Relaxed point defects in Ca2WO5 (P21/c)

Each is one defect in a periodic cell, named by the atoms that it adds and removes. Nearby atoms may have rearranged, and its site needn't be the most stable one. Unless it was free, the lattice is the bulk crystal's, which may come from another functional.

F in place of one O atom (Ca32FO79W16, charge -1), loosely relaxed in r2SCAN:
128
Lattice="-3.8106 0 -10.4538 7.4344 -10.569 0.0015 -7.4344 -10.569 -0.0015" pbc="T T T"
W -3.808 -10.577 -10.451
W -3.811 -5.278 -10.452
O 1.75 -11.234 -10.404
W -7.553 -10.555 -10.444
W 3.595 -10.592 -10.435
O -9.377 -9.911 -10.434
O -1.949 -4.608 -10.431
W -0.125 -10.648 -10.256
O 0.478 -8.945 -9.837
O -6.981 -14.238 -9.689
O 0.404 -14.201 -9.693
O -6.992 -8.93 -9.699
O -4.159 -19.69 -9.283
O -4.143 -14.394 -9.27
O -4.138 -9.11 -9.273
O -4.204 -3.849 -9.288
Ca -1.763 -18.431 -9.115
Ca -1.84 -13.24 -9.064
Ca -1.803 -7.869 -9.125
Ca -1.731 -2.565 -9.099
O -3.512 -16.92 -8.911
O -3.475 -11.63 -8.911
O -3.502 -6.347 -8.907
O -3.482 -1.098 -8.874
O -0.277 -16.661 -8.701
O -7.662 -11.39 -8.684
O -0.284 -6.127 -8.709
O -0.316 -11.432 -8.584
Ca -5.631 -12.758 -8.498
Ca 1.831 -12.791 -8.477
Ca -5.628 -7.487 -8.506
Ca 1.795 -7.496 -8.529
Ca -3.824 -15.421 -7.157
Ca -3.781 -10.121 -7.168
Ca 3.648 -10.129 -7.195
Ca -3.799 -4.842 -7.168
O -1.721 -19.309 -6.983
O -1.756 -14.059 -6.969
O -1.716 -8.745 -6.975
O -1.719 -3.467 -6.976
O -5.942 -14.279 -6.761
O -5.922 -9.003 -6.772
O 1.487 -9.007 -6.796
O 1.5 -14.291 -6.747
Ca -0.26 -15.799 -6.57
Ca -7.673 -10.504 -6.562
Ca -0.235 -5.244 -6.58
Ca -0.247 -10.499 -6.458
O -5.225 -11.776 -6.378
O 2.193 -11.767 -6.363
O -5.255 -6.484 -6.393
O 2.141 -6.49 -6.424
O -2.469 -16.873 -5.968
O -2.427 -11.597 -5.975
O -2.451 -6.302 -5.974
O -2.438 -1.02 -5.982
W 1.81 -7.939 -5.25
W -1.907 -18.496 -5.227
O -0.057 -17.829 -5.244
O -3.762 -13.895 -5.19
W -5.622 -13.216 -5.216
W -1.913 -13.226 -5.205
W 1.808 -13.218 -5.21
O -0.053 -12.559 -5.216
O -7.487 -12.538 -5.239
O -3.758 -8.61 -5.215
O 3.666 -8.607 -5.23
W -5.626 -7.93 -5.229
W -1.911 -7.926 -5.219
O -0.062 -7.261 -5.239
O -3.75 -3.319 -5.215
W -1.897 -2.655 -5.229
O -1.399 -20.128 -4.461
O -1.357 -14.853 -4.464
O -1.377 -9.56 -4.457
O -1.365 -4.275 -4.466
O -5.993 -14.661 -4.052
O -6.009 -9.377 -4.074
O 1.402 -9.383 -4.097
O 1.474 -14.662 -4.024
Ca 3.867 -10.671 -3.979
Ca -3.558 -15.925 -3.864
Ca -3.569 -10.639 -3.88
Ca -3.57 -5.344 -3.874
O -5.324 -12.14 -3.676
O 2.119 -12.139 -3.673
O -5.307 -6.871 -3.685
O 2.119 -6.866 -3.71
O -2.068 -17.675 -3.465
O -2.089 -12.405 -3.453
O -2.084 -7.115 -3.466
O -2.084 -1.828 -3.478
Ca 0.003 -16.297 -3.278
Ca -7.456 -11.014 -3.27
Ca -0.021 -11.035 -3.252
Ca -0.014 -5.734 -3.28
F 3.844 -9.61 -1.952
Ca 1.791 -8.353 -1.967
Ca -5.615 -13.652 -1.939
Ca 1.856 -13.649 -1.938
Ca -5.626 -8.394 -1.945
O -3.535 -9.76 -1.757
O -3.526 -4.45 -1.752
O -3.548 -15.029 -1.749
O -0.316 -20.069 -1.558
O -0.329 -14.781 -1.53
O -0.301 -9.503 -1.532
O -0.307 -4.219 -1.542
Ca -1.996 -18.536 -1.35
Ca -2.078 -13.267 -1.323
Ca -2.068 -7.998 -1.337
Ca -2.03 -2.68 -1.335
O 0.363 -17.3 -1.162
O 0.402 -12.024 -1.153
O 0.362 -6.733 -1.16
O 0.337 -1.463 -1.162
O 3.262 -12.098 -0.858
O -4.261 -6.9 -0.764
O 3.177 -6.902 -0.784
O -4.247 -12.2 -0.739
O -1.867 -16.526 -0.006
W -0.001 -15.849 -0.001
O 1.86 -15.186 -0.006
O -1.849 -11.226 -0.01
O 1.886 -9.873 -0.02
O -1.868 -5.953 -0.009
W -3.708 -5.282 -0.004
W 3.71 -5.291 0

F in place of one O atom (Ca32FO79W16, atomic moments summing to 0.9 μB), loosely relaxed in r2SCAN:
128
Lattice="-3.8106 0 -10.4538 7.4344 -10.569 0.0015 -7.4344 -10.569 -0.0015" pbc="T T T"
W -7.545 -10.556 -10.453
O 1.781 -11.251 -10.392
W 3.588 -10.605 -10.431
O -9.37 -9.906 -10.448
O -1.947 -4.605 -10.443
W -0.118 -10.631 -10.288
O 0.484 -8.932 -9.845
O -6.985 -14.236 -9.692
O 0.411 -14.201 -9.699
O -6.99 -8.928 -9.708
O -4.147 -19.696 -9.282
O -4.156 -14.398 -9.276
O -4.159 -9.104 -9.283
O -4.2 -3.843 -9.291
Ca -1.758 -18.44 -9.126
Ca -1.823 -13.202 -9.07
Ca -1.79 -7.87 -9.132
Ca -1.723 -2.574 -9.11
O -3.502 -16.917 -8.925
O -3.499 -11.631 -8.916
O -3.499 -6.343 -8.922
O -3.456 -1.086 -8.885
O -0.284 -16.654 -8.71
O -7.68 -11.375 -8.7
O -0.285 -6.118 -8.719
O -0.274 -11.446 -8.591
Ca -5.632 -12.752 -8.505
Ca 1.82 -12.781 -8.478
Ca -5.634 -7.48 -8.51
Ca 1.801 -7.498 -8.534
Ca -3.82 -15.419 -7.166
Ca -3.788 -10.123 -7.178
Ca 3.654 -10.126 -7.193
Ca -3.799 -4.84 -7.173
O -1.708 -19.298 -6.974
O -1.744 -14.044 -6.964
O -1.715 -8.738 -6.979
O -1.716 -3.457 -6.974
O -5.94 -14.275 -6.757
O -5.933 -8.995 -6.768
O 1.49 -9.002 -6.788
O 1.487 -14.284 -6.741
Ca -0.262 -15.805 -6.569
Ca -7.673 -10.51 -6.562
Ca -0.239 -5.241 -6.583
Ca -0.249 -10.508 -6.488
O -5.237 -11.769 -6.381
O 2.207 -11.769 -6.358
O -5.258 -6.48 -6.395
O 2.151 -6.489 -6.425
O -2.463 -16.871 -5.973
O -2.434 -11.595 -5.979
O -2.447 -6.299 -5.985
O -2.436 -1.017 -5.981
W 1.806 -7.934 -5.251
W -1.908 -18.496 -5.228
O -0.058 -17.824 -5.235
O -3.758 -13.894 -5.205
W -5.623 -13.212 -5.221
W -1.911 -13.222 -5.214
W 1.811 -13.219 -5.213
O -0.055 -12.553 -5.22
O -7.486 -12.539 -5.234
O -3.759 -8.602 -5.227
O 3.67 -8.607 -5.236
W -5.625 -7.928 -5.232
W -1.911 -7.925 -5.23
O -0.06 -7.257 -5.241
O -3.754 -3.317 -5.219
W -1.896 -2.651 -5.229
O -1.391 -20.126 -4.463
O -1.359 -14.849 -4.468
O -1.379 -9.558 -4.469
O -1.368 -4.273 -4.468
O -5.992 -14.657 -4.055
O -6.003 -9.376 -4.075
O 1.408 -9.378 -4.096
O 1.471 -14.659 -4.028
Ca 3.861 -10.666 -3.98
Ca -3.558 -15.917 -3.875
Ca -3.567 -10.628 -3.891
Ca -3.569 -5.34 -3.88
O -5.311 -12.143 -3.688
O 2.111 -12.138 -3.686
O -5.306 -6.87 -3.696
O 2.124 -6.867 -3.719
O -2.079 -17.683 -3.478
O -2.095 -12.411 -3.472
O -2.09 -7.117 -3.482
O -2.088 -1.83 -3.483
Ca 0.002 -16.293 -3.279
Ca -7.451 -11.011 -3.27
Ca -0.025 -11.025 -3.26
Ca -0.016 -5.73 -3.284
F 3.834 -9.599 -1.96
Ca 1.782 -8.352 -1.967
Ca -5.605 -13.653 -1.945
Ca 1.853 -13.637 -1.937
Ca -5.625 -8.39 -1.945
O -3.53 -9.762 -1.755
O -3.536 -15.035 -1.747
O -3.522 -4.458 -1.748
O -0.307 -20.077 -1.538
O -0.326 -14.779 -1.528
O -0.323 -9.497 -1.54
O -0.312 -4.217 -1.537
Ca -1.999 -18.538 -1.35
Ca -2.072 -13.258 -1.321
Ca -2.072 -7.986 -1.34
Ca -2.037 -2.676 -1.334
O 0.36 -17.296 -1.168
O 0.393 -12.012 -1.155
O 0.357 -6.728 -1.166
O 0.356 -1.463 -1.16
O 3.27 -12.095 -0.875
O -4.266 -6.896 -0.763
O 3.168 -6.898 -0.784
O -4.241 -12.199 -0.75
O -1.865 -16.526 -0.009
W 0.004 -15.844 -0.004
O 1.861 -15.172 -0.008
O -1.857 -11.228 -0.008
W 0.007 -10.559 -0.002
O 1.862 -9.883 -0.007
O -1.87 -5.948 -0.006
W -3.709 -5.276 -0.004
W 0.003 -5.273 -0.002
W 3.717 -5.292 -0.005

F in place of one O atom (Ca64FO159W32, charge +1), relaxed in r2SCAN:
256
Lattice="3.6238 -10.569 -10.4522 -3.6238 -10.569 10.4522 -11.245 0 -10.4553" pbc="T T T"
Ca -7.607 -10.114 -17.648
Ca -4.058 -10.508 -17.016
O -6.252 -11.585 -16.448
O -7.566 -13.886 -15.679
O -7.571 -8.602 -15.692
O -5.196 -9.559 -14.928
O -9.788 -14.655 -14.505
O -9.799 -9.375 -14.519
Ca -7.385 -10.652 -14.43
O -9.124 -6.86 -14.157
O -9.122 -12.143 -14.148
O -5.907 -12.393 -13.943
O -5.9 -7.118 -13.935
Ca -3.835 -11.016 -13.735
Ca -9.385 -13.65 -12.408
F -7.366 -9.627 -12.375
Ca -1.994 -8.372 -12.401
Ca -9.447 -8.347 -12.411
Ca -9.419 -3.088 -12.404
O -7.327 -15.02 -12.199
O 0.08 -9.76 -12.197
O -7.344 -4.477 -12.196
O -4.124 -14.789 -11.984
O -4.17 -9.516 -11.98
Ca -5.839 -13.237 -11.793
Ca -5.83 -7.941 -11.799
O -10.812 -12.012 -11.601
O -3.492 -12.018 -11.614
O -3.468 -6.741 -11.619
O -7.985 -12.089 -11.295
O -8.06 -17.465 -11.212
O -0.649 -12.198 -11.2
O -8.066 -6.914 -11.216
O -5.675 -16.513 -10.453
W -7.513 -15.843 -10.459
O -9.38 -15.188 -10.471
O 1.758 -11.25 -10.467
W -0.06 -10.584 -10.455
O -9.316 -9.897 -10.466
O -1.955 -9.9 -10.458
O -5.68 -5.952 -10.455
W -7.538 -5.287 -10.452
W -3.814 -5.281 -10.451
O -5.711 -11.227 -10.405
W -3.776 -10.551 -10.445
O -9.383 -4.61 -10.448
W -7.557 -10.651 -10.228
O -6.947 -8.954 -9.823
O -7.036 -14.186 -9.7
O 0.424 -8.945 -9.696
O -7.004 -3.661 -9.69
O -11.63 -19.691 -9.303
O -11.57 -14.398 -9.273
O -4.175 -14.417 -9.281
O -11.536 -9.118 -9.286
O -4.176 -9.118 -9.28
O -11.622 -3.833 -9.295
Ca -9.176 -18.418 -9.114
Ca -9.298 -13.264 -9.079
Ca -1.751 -13.155 -9.109
Ca -9.223 -7.861 -9.115
Ca -1.756 -7.873 -9.107
Ca -9.188 -2.583 -9.114
O -10.935 -16.92 -8.922
O -10.897 -11.629 -8.916
O -3.52 -11.644 -8.922
O -3.495 -6.35 -8.922
O -10.935 -6.339 -8.921
O -10.936 -1.062 -8.93
O -7.707 -16.645 -8.708
O -0.281 -11.378 -8.705
O -7.713 -6.118 -8.711
O -7.781 -11.415 -8.605
Ca -5.631 -18.045 -8.502
Ca -5.601 -12.817 -8.483
Ca 1.798 -12.762 -8.501
Ca -5.634 -7.478 -8.515
Ca -11.248 -15.422 -7.161
Ca -3.791 -15.419 -7.167
Ca -11.208 -10.127 -7.166
Ca -3.813 -10.128 -7.169
Ca -11.237 -4.835 -7.175
Ca -3.801 -4.839 -7.174
O -9.151 -19.3 -6.981
O -9.166 -14.036 -6.957
O -1.72 -14.023 -6.972
O -9.131 -8.745 -6.967
O -1.732 -8.743 -6.971
O -9.156 -3.457 -6.98
O -5.935 -19.564 -6.759
O 1.492 -14.276 -6.758
O -5.946 -8.989 -6.783
O 1.491 -8.999 -6.762
O -5.942 -3.71 -6.755
O -5.933 -14.29 -6.745
Ca -7.683 -15.8 -6.56
Ca -0.246 -15.802 -6.567
Ca -0.259 -10.511 -6.564
Ca -7.681 -5.234 -6.575
Ca -0.25 -5.229 -6.565
O -5.254 -17.053 -6.386
O -5.281 -11.768 -6.391
O 2.202 -11.764 -6.378
Ca -7.664 -10.494 -6.424
O -5.262 -6.483 -6.404
O 2.166 -6.485 -6.398
O -5.249 -1.199 -6.385
O -9.884 -16.868 -5.977
O -2.439 -16.872 -5.978
O -9.859 -11.588 -5.966
O -2.448 -11.587 -5.979
O -9.88 -6.302 -5.985
O -2.449 -6.303 -5.979
O -3.758 -19.174 -5.217
W -9.339 -18.495 -5.232
W -5.621 -18.499 -5.225
O -7.49 -17.825 -5.233
O -11.193 -13.889 -5.21
O -3.755 -13.885 -5.217
W -9.348 -13.222 -5.204
W -5.622 -13.217 -5.212
W -1.902 -13.214 -5.226
W 1.813 -13.214 -5.228
O -7.489 -12.553 -5.2
O -0.051 -12.536 -5.235
O -11.187 -8.602 -5.226
O -3.765 -8.609 -5.222
W -9.343 -7.922 -5.224
W -5.623 -7.927 -5.237
W -1.908 -7.929 -5.226
W 1.809 -7.932 -5.233
O -7.49 -7.251 -5.234
O -0.06 -7.258 -5.232
O -3.758 -3.317 -5.222
W -9.334 -2.646 -5.236
W -5.62 -2.645 -5.223
W -1.907 -2.642 -5.228
O -7.489 -1.967 -5.235
O -8.802 -14.848 -4.461
O -1.366 -14.84 -4.47
O -8.809 -9.553 -4.453
O -1.371 -9.556 -4.466
O -8.802 -4.269 -4.477
O -1.37 -4.271 -4.476
O -6.004 -19.941 -4.06
O -13.426 -14.657 -4.062
O -5.986 -14.661 -4.051
O -13.425 -9.372 -4.068
O -6.025 -9.383 -4.094
O -5.988 -4.091 -4.059
Ca -11 -15.916 -3.882
Ca -3.564 -15.915 -3.885
Ca -11.001 -10.626 -3.886
Ca -3.549 -10.633 -3.888
Ca -10.995 -5.336 -3.885
Ca -3.568 -5.343 -3.888
O -5.309 -17.432 -3.691
O -12.746 -12.143 -3.694
O -5.3 -12.144 -3.688
O -12.733 -6.861 -3.701
O -5.309 -6.871 -3.701
O -5.319 -1.575 -3.689
O -2.084 -17.685 -3.476
O -9.532 -12.408 -3.462
O -2.075 -12.401 -3.476
O -9.519 -7.11 -3.479
O -2.096 -7.119 -3.479
O -2.092 -1.835 -3.48
Ca -7.441 -16.302 -3.28
Ca -0.006 -16.293 -3.279
Ca -0.001 -11.02 -3.278
Ca -7.447 -5.731 -3.283
Ca -0.016 -5.727 -3.284
Ca -7.452 -11.028 -3.249
Ca -13.036 -8.367 -1.959
Ca -5.615 -8.375 -1.957
Ca -5.602 -13.661 -1.942
Ca -5.624 -3.084 -1.945
O -3.54 -15.046 -1.746
O -10.963 -9.757 -1.745
O -3.53 -9.762 -1.75
O -3.538 -4.478 -1.747
O -0.318 -20.068 -1.537
O -7.741 -14.786 -1.535
O -0.316 -14.777 -1.524
O -7.741 -9.507 -1.521
O -0.289 -9.504 -1.522
O -0.314 -4.212 -1.535
Ca -2.065 -18.553 -1.342
Ca -9.497 -13.284 -1.329
Ca -2.073 -13.277 -1.346
Ca -9.486 -7.977 -1.341
Ca -2.058 -7.986 -1.346
Ca -2.065 -2.708 -1.346
O 0.381 -17.295 -1.163
O -7.073 -6.735 -1.166
O 0.362 -6.725 -1.165
O 0.374 -1.439 -1.165
O -7.047 -12.016 -1.147
O -4.257 -17.482 -0.755
O -11.689 -12.191 -0.752
O -4.23 -12.194 -0.758
O -4.259 -6.917 -0.751
O -1.864 -16.526 -0.005
W -3.723 -15.855 0.002
W -0.001 -15.86 -0.005
O -5.571 -15.178 0.009
O -9.299 -11.252 0
O -1.844 -11.247 -0.003
W -14.846 -10.557 -0.011
W -11.151 -10.564 0
W -7.456 -10.579 0.014
W -3.749 -10.554 0
W -0.031 -10.591 0.001
O -13.001 -9.879 0.003
O -5.563 -9.889 0.016
O -1.866 -5.961 -0.009
W -7.419 -5.286 -0.003
W -3.712 -5.289 -0.001
W -0.006 -5.275 -0.002
O -5.568 -4.611 0.005
O -10.608 -8.936 0.748
O -3.145 -8.945 0.741
O -3.175 -14.228 0.754
O -3.184 -3.658 0.753
O -7.822 -14.41 1.158
O -7.799 -9.128 1.17
Ca -5.367 -13.154 1.344
Ca -5.37 -7.862 1.348
O -7.112 -11.638 1.541
O -7.12 -6.358 1.53
O -3.904 -16.665 1.746
O -11.338 -11.37 1.745
O -3.883 -11.377 1.742
O -3.894 -6.098 1.747
Ca -1.835 -18.05 1.945
Ca -1.802 -7.488 1.945
Ca -9.266 -12.769 1.959
Ca -1.816 -12.773 1.953
Ca -7.419 -10.122 3.286
O -5.35 -14.023 3.476
O -5.341 -8.738 3.482
O -2.127 -14.279 3.697
O -2.112 -8.998 3.688
Ca -3.863 -10.509 3.888
O -1.427 -11.772 4.064
O -1.447 -6.48 4.058
O -6.062 -11.584 4.47
W -1.818 -13.21 5.23
O -3.677 -12.534 5.219
W -5.529 -7.931 5.231
W -1.814 -7.926 5.222
O -3.675 -7.256 5.224
O -4.995 -9.558 5.983
Ca -7.194 -10.632 6.566
Ca -3.638 -11.016 7.171
